Relaxed crystal structures

Pb16Zr15WO48 (P1), relaxed in r2SCAN:
{"group": "P1", "cell": {"a": 11.816, "b": 11.818, "c": 11.746, "alpha": 60.21, "beta": 90.07, "gamma": 59.57}, "sites": [["Pb", "1a", 0, 0, 0], ["Pb", "1a", 0.2426, 0.0093, 0.2334], ["Pb", "1a", 0.4996, -0.0015, 0.5024], ["Pb", "1a", 0.7489, -0.0012, 0.75], ["Pb", "1a", 0.7515, 0.4974, 0.7524], ["Pb", "1a", 0.0045, 0.4912, 0.0009], ["Pb", "1a", 0.2495, 0.4984, 0.2524], ["Pb", "1a", 0.4996, 0.4978, 0.5015], ["Pb", "1a", 0.2526, -0.0037, 0.7495], ["Pb", "1a", 0.4995, -0.0021, 0.0001], ["Pb", "1a", 0.7504, -0.0033, 0.2505], ["Pb", "1a", -0.0014, -0.0019, 0.4991], ["Pb", "1a", 0.0021, 0.497, 0.4999], ["Pb", "1a", 0.2504, 0.4989, 0.7508], ["Pb", "1a", 0.4983, 0.499, -0.002], ["Pb", "1a", 0.7522, 0.4929, 0.2533], ["W", "1a", 0.1372, 0.2744, 0.8615], ["Zr", "1a", 0.384, 0.2713, 0.114], ["Zr", "1a", 0.6347, 0.2702, 0.3649], ["Zr", "1a", 0.8868, 0.2714, 0.6163], ["Zr", "1a", 0.8869, 0.7677, 0.6163], ["Zr", "1a", 0.1348, 0.7721, 0.8645], ["Zr", "1a", 0.3858, 0.7711, 0.1149], ["Zr", "1a", 0.6351, 0.7713, 0.3651], ["Zr", "1a", 0.384, 0.2711, 0.6163], ["Zr", "1a", 0.6353, 0.2715, 0.8643], ["Zr", "1a", 0.8862, 0.2705, 0.1141], ["Zr", "1a", 0.1364, 0.2703, 0.3648], ["Zr", "1a", 0.1359, 0.771, 0.3654], ["Zr", "1a", 0.385, 0.7722, 0.6118], ["Zr", "1a", 0.6368, 0.7705, 0.8651], ["Zr", "1a", 0.8857, 0.7712, 0.1143], ["O", "1a", 0.035, 0.2663, 0.0075], ["O", "1a", 0.2686, 0.0389, -0.0233], ["O", "1a", 0.0023, 0.3013, 0.7353], ["O", "1a", 0.2401, 0.3173, 0.2125], ["O", "1a", 0.5208, 0.0298, 0.2521], ["O", "1a", 0.2672, 0.2816, -0.027], ["O", "1a", 0.5343, 0.2714, 0.5065], ["O", "1a", 0.7784, 0.0273, 0.4717], ["O", "1a", 0.496, 0.3049, 0.2264], ["O", "1a", 0.7412, 0.3152, 0.7135], ["O", "1a", 0.0227, 0.0293, 0.7547], ["O", "1a", 0.7809, 0.2777, 0.4733], ["O", "1a", 0.745, 0.8082, 0.7166], ["O", "1a", 0.0236, 0.5212, 0.7542], ["O", "1a", 0.7824, 0.7771, 0.4698], ["O", "1a", 0.0372, 0.7681, 0.0087], ["O", "1a", 0.2794, 0.5298, -0.0353], ["O", "1a", 0.0005, 0.7999, 0.7282], ["O", "1a", 0.2435, 0.8104, 0.2164], ["O", "1a", 0.5232, 0.53, 0.2512], ["O", "1a", 0.2817, 0.7776, -0.0288], ["O", "1a", 0.5387, 0.7665, 0.5101], ["O", "1a", 0.7827, 0.5286, 0.4711], ["O", "1a", 0.4979, 0.8058, 0.2255], ["O", "1a", 0.2483, 0.297, 0.7236], ["O", "1a", 0.5316, 0.0293, 0.7573], ["O", "1a", 0.2873, 0.2664, 0.4757], ["O", "1a", 0.5295, 0.2724, 0.0019], ["O", "1a", 0.7745, 0.03, -0.0384], ["O", "1a", 0.4891, 0.319, 0.7208], ["O", "1a", 0.7483, 0.3066, 0.2206], ["O", "1a", 0.028, 0.0281, 0.2603], ["O", "1a", 0.7847, 0.2662, -0.0228], ["O", "1a", 0.0347, 0.2708, 0.5057], ["O", "1a", 0.2766, 0.0294, 0.4642], ["O", "1a", -0.0075, 0.3148, 0.2225], ["O", "1a", 0.0344, 0.7705, 0.5066], ["O", "1a", 0.2716, 0.5281, 0.4656], ["O", "1a", -0.0102, 0.8175, 0.2223], ["O", "1a", 0.2456, 0.8131, 0.716], ["O", "1a", 0.5274, 0.53, 0.7606], ["O", "1a", 0.2868, 0.7617, 0.4806], ["O", "1a", 0.5272, 0.7822, -0.0005], ["O", "1a", 0.7719, 0.5286, -0.034], ["O", "1a", 0.4908, 0.818, 0.7221], ["O", "1a", 0.743, 0.8139, 0.2139], ["O", "1a", 0.0274, 0.5296, 0.2619], ["O", "1a", 0.7857, 0.7684, -0.0242]]}

Pb15Zr16VO48 (P1), relaxed in r2SCAN:
{"group": "P1", "cell": {"a": 11.757, "b": 11.821, "c": 11.814, "alpha": 59.64, "beta": 90.43, "gamma": 60.64}, "sites": [["V", "1a", 0.0932, -0.09, 0.9995], ["Pb", "1a", 0.2734, -0.0396, 0.274], ["Pb", "1a", 0.4825, -0.0083, 0.4801], ["Pb", "1a", 0.7595, -0.0337, 0.7485], ["Pb", "1a", 0.7627, 0.4723, 0.7374], ["Pb", "1a", 0.0154, 0.4848, -0.0212], ["Pb", "1a", 0.2616, 0.4764, 0.2329], ["Pb", "1a", 0.5336, 0.4736, 0.4947], ["Pb", "1a", 0.2721, -0.0047, 0.7271], ["Pb", "1a", 0.5391, -0.0297, -0.005], ["Pb", "1a", 0.7646, -0.0046, 0.2294], ["Pb", "1a", 0.011, -0.0293, 0.4866], ["Pb", "1a", 0.0202, 0.4602, 0.5096], ["Pb", "1a", 0.2354, 0.4864, 0.7303], ["Pb", "1a", 0.5187, 0.4574, 0.0103], ["Pb", "1a", 0.7522, 0.4795, 0.2367], ["Zr", "1a", 0.1256, 0.2359, 0.8816], ["Zr", "1a", 0.374, 0.2452, 0.1217], ["Zr", "1a", 0.6265, 0.2436, 0.3794], ["Zr", "1a", 0.8835, 0.2343, 0.6363], ["Zr", "1a", 0.8691, 0.7505, 0.6204], ["Zr", "1a", 0.1268, 0.7472, 0.8726], ["Zr", "1a", 0.3842, 0.7444, 0.1276], ["Zr", "1a", 0.6291, 0.7483, 0.3713], ["Zr", "1a", 0.3782, 0.2497, 0.6232], ["Zr", "1a", 0.6236, 0.25, 0.872], ["Zr", "1a", 0.8773, 0.249, 0.1221], ["Zr", "1a", 0.1185, 0.2533, 0.3718], ["Zr", "1a", 0.1237, 0.7481, 0.3669], ["Zr", "1a", 0.3746, 0.7412, 0.6324], ["Zr", "1a", 0.6256, 0.7455, 0.8742], ["Zr", "1a", 0.8843, 0.7478, 0.1273], ["O", "1a", -0.0212, 0.269, -0.0156], ["O", "1a", 0.2209, -0.0011, -0.0174], ["O", "1a", -0.0268, 0.3061, 0.722], ["O", "1a", 0.2691, 0.2419, 0.2761], ["O", "1a", 0.5042, 0.0044, 0.2641], ["O", "1a", 0.2337, 0.248, 0.0153], ["O", "1a", 0.49, 0.2549, 0.495], ["O", "1a", 0.756, 0.0022, 0.5003], ["O", "1a", 0.482, 0.2921, 0.2289], ["O", "1a", 0.7582, 0.2585, 0.7658], ["O", "1a", 0.0211, -0.0023, 0.7856], ["O", "1a", 0.7393, 0.2477, 0.5218], ["O", "1a", 0.7364, 0.7742, 0.7423], ["O", "1a", 0.0089, 0.507, 0.7717], ["O", "1a", 0.7558, 0.7354, 0.5074], ["O", "1a", 0.0092, 0.7806, 0.0155], ["O", "1a", 0.2199, 0.5028, 0.0148], ["O", "1a", -0.0294, 0.7695, 0.7673], ["O", "1a", 0.2109, 0.7838, 0.2166], ["O", "1a", 0.5119, 0.5031, 0.2785], ["O", "1a", 0.266, 0.7235, 0.0157], ["O", "1a", 0.4795, 0.7895, 0.4897], ["O", "1a", 0.7192, 0.5058, 0.5091], ["O", "1a", 0.4625, 0.7754, 0.2615], ["O", "1a", 0.2326, 0.28, 0.7448], ["O", "1a", 0.4778, 0.0038, 0.7604], ["O", "1a", 0.2273, 0.261, 0.5159], ["O", "1a", 0.482, 0.2809, -0.0086], ["O", "1a", 0.7341, 0.006, 0.0255], ["O", "1a", 0.5, 0.2406, 0.7609], ["O", "1a", 0.7375, 0.2817, 0.2463], ["O", "1a", -0.0277, 0.0048, 0.2666], ["O", "1a", 0.7249, 0.261, 0.0174], ["O", "1a", -0.0124, 0.2718, 0.4974], ["O", "1a", 0.2561, 0.0063, 0.5195], ["O", "1a", -0.001, 0.2433, 0.2585], ["O", "1a", 0.0195, 0.7477, 0.528], ["O", "1a", 0.2475, 0.5066, 0.5126], ["O", "1a", -0.0325, 0.7598, 0.2747], ["O", "1a", 0.2309, 0.757, 0.7371], ["O", "1a", 0.5031, 0.5035, 0.75], ["O", "1a", 0.2354, 0.7891, 0.4729], ["O", "1a", 0.5226, 0.7468, 0.0265], ["O", "1a", 0.7543, 0.5042, 0.0164], ["O", "1a", 0.4818, 0.7577, 0.7628], ["O", "1a", 0.7286, 0.7531, 0.2348], ["O", "1a", 0.0055, 0.5047, 0.2475], ["O", "1a", 0.7401, 0.792, -0.0244]]}

Pb16CrZr15O48 (P1), relaxed in r2SCAN:
{"group": "P1", "cell": {"a": 11.837, "b": 11.801, "c": 11.722, "alpha": 60.09, "beta": 89.87, "gamma": 59.43}, "sites": [["Pb", "1a", 0, 0, 0], ["Pb", "1a", 0.2381, 0.0212, 0.22], ["Pb", "1a", 0.502, -0.0056, 0.505], ["Pb", "1a", 0.7528, -0.0065, 0.7541], ["Pb", "1a", 0.7469, 0.503, 0.753], ["Pb", "1a", 0.0051, 0.4935, -0.0064], ["Pb", "1a", 0.2478, 0.4989, 0.2553], ["Pb", "1a", 0.4961, 0.4987, 0.4998], ["Pb", "1a", 0.2511, -0.0014, 0.7518], ["Pb", "1a", 0.4823, 0.0147, -0.0032], ["Pb", "1a", 0.7532, -0.0066, 0.2525], ["Pb", "1a", 0.0049, -0.0101, 0.5054], ["Pb", "1a", 0.0035, 0.495, 0.5094], ["Pb", "1a", 0.2503, 0.4878, 0.7584], ["Pb", "1a", 0.4964, 0.4996, -0.0027], ["Pb", "1a", 0.7403, 0.505, 0.253], ["Cr", "1a", 0.1366, 0.2709, 0.8634], ["Zr", "1a", 0.3878, 0.2659, 0.1182], ["Zr", "1a", 0.6368, 0.2648, 0.3683], ["Zr", "1a", 0.8875, 0.2685, 0.6164], ["Zr", "1a", 0.8903, 0.7633, 0.6188], ["Zr", "1a", 0.1384, 0.7677, 0.8673], ["Zr", "1a", 0.3856, 0.7701, 0.1152], ["Zr", "1a", 0.6378, 0.7678, 0.3674], ["Zr", "1a", 0.3862, 0.2663, 0.6205], ["Zr", "1a", 0.6393, 0.2674, 0.8667], ["Zr", "1a", 0.8859, 0.2688, 0.1202], ["Zr", "1a", 0.1375, 0.2679, 0.3663], ["Zr", "1a", 0.1393, 0.7687, 0.3667], ["Zr", "1a", 0.3856, 0.7706, 0.6128], ["Zr", "1a", 0.6388, 0.7677, 0.8691], ["Zr", "1a", 0.8881, 0.7668, 0.1175], ["O", "1a", 0.0328, 0.2837, -0.0217], ["O", "1a", 0.2732, 0.0314, 0.0025], ["O", "1a", 0.0446, 0.2651, 0.7475], ["O", "1a", 0.2848, 0.2612, 0.2563], ["O", "1a", 0.5337, 0.0226, 0.2169], ["O", "1a", 0.2621, 0.2863, -0.0238], ["O", "1a", 0.5045, 0.3006, 0.4783], ["O", "1a", 0.7809, 0.0229, 0.509], ["O", "1a", 0.5313, 0.2663, 0.232], ["O", "1a", 0.7885, 0.2615, 0.7581], ["O", "1a", 0.0343, 0.0251, 0.7196], ["O", "1a", 0.7557, 0.3032, 0.4758], ["O", "1a", 0.79, 0.77, 0.7593], ["O", "1a", 0.029, 0.515, 0.735], ["O", "1a", 0.7485, 0.8036, 0.4804], ["O", "1a", -0.0051, 0.8095, -0.0352], ["O", "1a", 0.2773, 0.523, 0.0035], ["O", "1a", 0.0396, 0.7681, 0.7237], ["O", "1a", 0.2898, 0.7663, 0.2609], ["O", "1a", 0.5303, 0.5245, 0.2266], ["O", "1a", 0.2485, 0.8001, -0.0183], ["O", "1a", 0.4996, 0.8066, 0.4702], ["O", "1a", 0.7829, 0.5229, 0.51], ["O", "1a", 0.5391, 0.765, 0.2273], ["O", "1a", 0.2746, 0.2675, 0.7573], ["O", "1a", 0.5277, 0.0237, 0.7216], ["O", "1a", 0.2528, 0.3062, 0.4734], ["O", "1a", 0.5033, 0.3065, -0.0267], ["O", "1a", 0.7807, 0.0241, 0.0125], ["O", "1a", 0.5288, 0.2688, 0.7334], ["O", "1a", 0.7803, 0.2697, 0.2517], ["O", "1a", 0.0309, 0.0257, 0.2164], ["O", "1a", 0.7568, 0.3039, -0.0266], ["O", "1a", 0.0097, 0.3028, 0.4826], ["O", "1a", 0.2803, 0.0245, 0.5148], ["O", "1a", 0.0346, 0.2664, 0.2289], ["O", "1a", -0.0026, 0.8026, 0.4689], ["O", "1a", 0.2801, 0.5239, 0.5052], ["O", "1a", 0.0425, 0.7632, 0.2263], ["O", "1a", 0.2935, 0.7636, 0.7636], ["O", "1a", 0.5341, 0.5253, 0.7211], ["O", "1a", 0.2447, 0.8002, 0.486], ["O", "1a", 0.5015, 0.7966, -0.0267], ["O", "1a", 0.7894, 0.5213, -0.0032], ["O", "1a", 0.5438, 0.7632, 0.7274], ["O", "1a", 0.7946, 0.7609, 0.2653], ["O", "1a", 0.0329, 0.5238, 0.22], ["O", "1a", 0.7501, 0.8037, -0.0217]]}

Pb15Zr16RuO48 (P1), relaxed in r2SCAN:
{"group": "P1", "cell": {"a": 11.779, "b": 11.83, "c": 11.849, "alpha": 59.85, "beta": 90.33, "gamma": 60.33}, "sites": [["Ru", "1a", 0.1081, -0.0115, 1.0935], ["Pb", "1a", 0.2535, 0.0064, 0.2775], ["Pb", "1a", 0.5212, 0.0034, 0.5249], ["Pb", "1a", 0.723, 0.0109, 0.7686], ["Pb", "1a", 0.7302, 0.5506, 0.7273], ["Pb", "1a", -0.0183, 0.5326, 0.0097], ["Pb", "1a", 0.2261, 0.5506, 0.2234], ["Pb", "1a", 0.4839, 0.5285, 0.5156], ["Pb", "1a", 0.2256, 0.0388, 0.7475], ["Pb", "1a", 0.4826, 0.0502, -0.0222], ["Pb", "1a", 0.7348, 0.0316, 0.2614], ["Pb", "1a", -0.0157, 0.0484, 0.4802], ["Pb", "1a", -0.0282, 0.5158, 0.5111], ["Pb", "1a", 0.2707, 0.5033, 0.775], ["Pb", "1a", 0.477, 0.5091, 0.0172], ["Pb", "1a", 0.7705, 0.5026, 0.2747], ["Zr", "1a", 0.1247, 0.2597, 0.8702], ["Zr", "1a", 0.3735, 0.2506, 0.1275], ["Zr", "1a", 0.6248, 0.2574, 0.3773], ["Zr", "1a", 0.8714, 0.249, 0.6313], ["Zr", "1a", 0.883, 0.7523, 0.627], ["Zr", "1a", 0.1199, 0.7633, 0.868], ["Zr", "1a", 0.3851, 0.7495, 0.1247], ["Zr", "1a", 0.6211, 0.7604, 0.3665], ["Zr", "1a", 0.3704, 0.2614, 0.6171], ["Zr", "1a", 0.6369, 0.2497, 0.8793], ["Zr", "1a", 0.8711, 0.2575, 0.1179], ["Zr", "1a", 0.1316, 0.2531, 0.375], ["Zr", "1a", 0.1222, 0.7463, 0.3805], ["Zr", "1a", 0.3734, 0.7563, 0.6285], ["Zr", "1a", 0.6244, 0.7467, 0.88], ["Zr", "1a", 0.875, 0.7594, 0.1263], ["O", "1a", -0.0017, 0.2296, -0.0095], ["O", "1a", 0.2324, -0.0011, -0.0251], ["O", "1a", 0.0198, 0.2618, 0.7152], ["O", "1a", 0.2506, 0.261, 0.2452], ["O", "1a", 0.521, 0, 0.2532], ["O", "1a", 0.2643, 0.2212, 0.0115], ["O", "1a", 0.4979, 0.2379, 0.4916], ["O", "1a", 0.7296, -0.0019, 0.4809], ["O", "1a", 0.5196, 0.2595, 0.2204], ["O", "1a", 0.7396, 0.2695, 0.7369], ["O", "1a", 0.0226, 0.0019, 0.7479], ["O", "1a", 0.767, 0.2238, 0.5092], ["O", "1a", 0.7393, 0.745, 0.7296], ["O", "1a", 0.0077, 0.4983, 0.7396], ["O", "1a", 0.7717, 0.7157, 0.5084], ["O", "1a", 0.0273, 0.7129, 0.0218], ["O", "1a", 0.2654, 0.4954, -0.019], ["O", "1a", -0.008, 0.7509, 0.7589], ["O", "1a", 0.2369, 0.7444, 0.231], ["O", "1a", 0.5116, 0.4975, 0.2391], ["O", "1a", 0.2731, 0.7129, 0.011], ["O", "1a", 0.5263, 0.7156, 0.5204], ["O", "1a", 0.7653, 0.4954, 0.4792], ["O", "1a", 0.4881, 0.7551, 0.2557], ["O", "1a", 0.2775, 0.2179, 0.7707], ["O", "1a", 0.5162, -0.0063, 0.7303], ["O", "1a", 0.2369, 0.2533, 0.5099], ["O", "1a", 0.4855, 0.2472, -0.0235], ["O", "1a", 0.7557, -0.0006, -0.0099], ["O", "1a", 0.5236, 0.2129, 0.7592], ["O", "1a", 0.7804, 0.2133, 0.2729], ["O", "1a", -0.0002, -0.0052, 0.2231], ["O", "1a", 0.7243, 0.269, 0.007], ["O", "1a", -0.0129, 0.2472, 0.4768], ["O", "1a", 0.261, -0.0025, 0.5009], ["O", "1a", 0.0318, 0.204, 0.2596], ["O", "1a", -0.0053, 0.762, 0.4908], ["O", "1a", 0.2727, 0.4993, 0.5098], ["O", "1a", 0.0224, 0.7064, 0.2692], ["O", "1a", 0.2501, 0.7361, 0.7452], ["O", "1a", 0.4768, 0.4976, 0.7297], ["O", "1a", 0.2634, 0.7664, 0.468], ["O", "1a", 0.5005, 0.7557, -0.0056], ["O", "1a", 0.7768, 0.4965, 0.0059], ["O", "1a", 0.5211, 0.7168, 0.7614], ["O", "1a", 0.7504, 0.7365, 0.2431], ["O", "1a", -0.0213, 0.4973, 0.2289], ["O", "1a", 0.768, 0.76, -0.0289]]}
